Relaxed crystal structures

PbLaO2Br (Cmcm), relaxed in r2SCAN+rVV10:
{"group": "Cmcm", "cell": {"a": 5.76, "b": 12.485, "c": 5.804}, "sites": [["Pb", "4c", 0, 0.0919, 0.25], ["La", "4c", 0, 0.4051, 0.25], ["O", "8e", 0.2553, 0, 0], ["Br", "4c", 0, 0.7502, 0.25]]}

Pb2MgTeO6 (R-3), relaxed in r2SCAN+rVV10:
{"group": "R-3", "cell": {"a": 5.645, "c": 13.73}, "sites": [["Pb", "6c", 0, 0, 0.2489], ["Te", "3a", 0, 0, 0], ["Mg", "3b", 0, 0, 0.5], ["O", "18f", 0.1944, 0.3187, 0.0809]]}

Li5Pb2Cl13 (P-1), relaxed in r2SCAN+rVV10:
{"group": "P-1", "cell": {"a": 6.34, "b": 6.377, "c": 11.5, "alpha": 99.91, "beta": 90.91, "gamma": 97.77}, "sites": [["Pb", "2i", 0.6142, 0.6753, 0.2772], ["Li", "2i", 0.7175, 0.1491, 0.1136], ["Li", "2i", 0.1361, 0.8933, 0.1756], ["Li", "1b", 0, 0, 0.5], ["Cl", "1a", 0, 0, 0], ["Cl", "2i", 0.4671, 0.7913, 0.0863], ["Cl", "2i", 0.9102, 0.5307, 0.154], ["Cl", "2i", 0.4054, 0.3098, 0.2228], ["Cl", "2i", 0.8541, 0.0531, 0.3041], ["Cl", "2i", 0.3103, 0.8475, 0.3718], ["Cl", "2i", 0.7819, 0.6341, 0.4671]]}

Na5Pb2Cl13 (P-1), relaxed in r2SCAN+rVV10:
{"group": "P-1", "cell": {"a": 6.724, "b": 6.592, "c": 12.343, "alpha": 99.11, "beta": 90.86, "gamma": 97.63}, "sites": [["Pb", "2i", 0.6089, 0.6859, 0.2811], ["Na", "2i", 0.7032, 0.1669, 0.106], ["Na", "2i", 0.1443, 0.9383, 0.1904], ["Na", "1b", 0, 0, 0.5], ["Cl", "1a", 0, 0, 0], ["Cl", "2i", 0.4716, 0.7851, 0.0984], ["Cl", "2i", 0.8963, 0.5552, 0.1717], ["Cl", "2i", 0.3984, 0.3365, 0.2279], ["Cl", "2i", 0.821, 0.0548, 0.3086], ["Cl", "2i", 0.3231, 0.8459, 0.3758], ["Cl", "2i", 0.7581, 0.6198, 0.4556]]}

Na2PbCl6 (P21/c), relaxed in r2SCAN+rVV10:
{"group": "P2_1/n", "cell": {"a": 6.604, "b": 6.945, "c": 9.786, "beta": 94.12}, "sites": [["Pb", "2a", 0, 0, 0], ["Na", "4e", 0.5431, 0.9051, 0.2284], ["Cl", "4e", 0.1456, 0.0451, 0.2447], ["Cl", "4e", 0.178, 0.3064, 0.932], ["Cl", "4e", 0.3101, 0.8062, 0.9408]]}

CsLi4Pb2Cl13 (P-1), relaxed in r2SCAN+rVV10:
{"group": "P-1", "cell": {"a": 8.156, "b": 8.118, "c": 8.29, "alpha": 72.23, "beta": 72.57, "gamma": 71.92}, "sites": [["Pb", "2i", 0.2508, 0.2415, 0.2695], ["Cs", "1h", 0.5, 0.5, 0.5], ["Li", "2i", 0.2995, 0.9056, 0.03], ["Li", "2i", 0.98, 0.6951, 0.0864], ["Cl", "1a", 0, 0, 0], ["Cl", "2i", 0.6515, 0.785, 0.0581], ["Cl", "2i", 0.2755, 0.5698, 0.151], ["Cl", "2i", 0.9381, 0.3657, 0.2127], ["Cl", "2i", 0.5738, 0.1511, 0.2692], ["Cl", "2i", 0.2212, 0.927, 0.3438], ["Cl", "2i", 0.8417, 0.719, 0.4285]]}

CsLi4Pb2Cl13 (P-1), relaxed in r2SCAN:
{"group": "P-1", "cell": {"a": 8.357, "b": 8.202, "c": 8.436, "alpha": 72.76, "beta": 72.79, "gamma": 71.62}, "sites": [["Pb", "2i", 0.2518, 0.245, 0.2637], ["Cs", "1h", 0.5, 0.5, 0.5], ["Li", "2i", 0.2934, 0.9104, 0.0288], ["Li", "2i", 0.9832, 0.6959, 0.0792], ["Cl", "1a", 0, 0, 0], ["Cl", "2i", 0.6592, 0.7836, 0.0569], ["Cl", "2i", 0.2688, 0.5715, 0.1528], ["Cl", "2i", 0.9429, 0.3676, 0.2122], ["Cl", "2i", 0.5697, 0.1574, 0.2591], ["Cl", "2i", 0.2282, 0.9315, 0.3344], ["Cl", "2i", 0.8339, 0.7217, 0.4378]]}

CsLi4Pb2Cl13 (P1), relaxed in r2SCAN+rVV10:
{"group": "P1", "cell": {"a": 8.236, "b": 8.244, "c": 8.21, "alpha": 72.31, "beta": 72.37, "gamma": 72.19}, "sites": [["Pb", "1a", 0.25, 0.25, 0.25], ["Pb", "1a", 0.7499, 0.7388, 0.7398], ["Cs", "1a", 0.4963, 0.5093, 0.4834], ["Li", "1a", 0.2273, 0.0733, 0.8147], ["Li", "1a", 0.6916, 0.0963, 0.9584], ["Li", "1a", 0.9823, 0.6912, 0.071], ["Li", "1a", 0.913, 0.0271, 0.3035], ["Cl", "1a", 0.9823, 0.9943, 0.0081], ["Cl", "1a", 0.6563, 0.7783, 0.0566], ["Cl", "1a", 0.2731, 0.5643, 0.1383], ["Cl", "1a", 0.9348, 0.3505, 0.2133], ["Cl", "1a", 0.572, 0.1555, 0.2619], ["Cl", "1a", 0.2146, 0.9406, 0.3453], ["Cl", "1a", 0.8504, 0.7314, 0.4155], ["Cl", "1a", 0.37, 0.2162, 0.9253], ["Cl", "1a", 0.7217, 0.4294, 0.8247], ["Cl", "1a", 0.0622, 0.6464, 0.7742], ["Cl", "1a", 0.4342, 0.8361, 0.7078], ["Cl", "1a", 0.7729, 0.0608, 0.6382], ["Cl", "1a", 0.1553, 0.2922, 0.561]]}

Cs3Li2Pb2Cl13 (C2), relaxed in r2SCAN+rVV10:
{"group": "C2", "cell": {"a": 10.535, "b": 10.26, "c": 10.501, "beta": 91.42}, "sites": [["Pb", "4c", 0.7514, 0.75, 0.7511], ["Cs", "2a", 0, 0.474, 0], ["Cs", "2b", 0, -0.0046, 0.5], ["Cs", "2b", 0, 0.4917, 0.5], ["Li", "4c", 0.1132, 0.8891, 0.8856], ["Cl", "2a", 0, 1.0187, 0], ["Cl", "4c", 0.9976, 0.7371, 0.7485], ["Cl", "4c", 0.5128, 0.7459, 0.7392], ["Cl", "4c", 0.7515, 0.9933, 0.7454], ["Cl", "4c", 0.759, 0.4961, 0.745], ["Cl", "4c", 0.7587, 0.7367, 0.9934], ["Cl", "4c", 0.7562, 0.7413, 0.5084]]}

RbLi4Pb2Cl13 (P1), relaxed in r2SCAN+rVV10:
{"group": "P1", "cell": {"a": 8.175, "b": 8.155, "c": 8.158, "alpha": 72.92, "beta": 72.92, "gamma": 72.84}, "sites": [["Pb", "1a", 0.25, 0.25, 0.25], ["Pb", "1a", 0.7464, 0.7352, 0.7382], ["Rb", "1a", 0.4939, 0.5127, 0.4786], ["Li", "1a", 0.2266, 0.0678, 0.8113], ["Li", "1a", 0.6895, 0.0972, 0.9588], ["Li", "1a", 0.9789, 0.687, 0.0745], ["Li", "1a", 0.9096, 0.0256, 0.304], ["Cl", "1a", 0.9808, 0.9929, 0.007], ["Cl", "1a", 0.6512, 0.7724, 0.0571], ["Cl", "1a", 0.2734, 0.5667, 0.1396], ["Cl", "1a", 0.9315, 0.3498, 0.2178], ["Cl", "1a", 0.5739, 0.1622, 0.2603], ["Cl", "1a", 0.2132, 0.9383, 0.3474], ["Cl", "1a", 0.8448, 0.7298, 0.4116], ["Cl", "1a", 0.3669, 0.2145, 0.9256], ["Cl", "1a", 0.7177, 0.4241, 0.8075], ["Cl", "1a", 0.0592, 0.6431, 0.7747], ["Cl", "1a", 0.4304, 0.8291, 0.7021], ["Cl", "1a", 0.7686, 0.0593, 0.6393], ["Cl", "1a", 0.1649, 0.296, 0.5605]]}
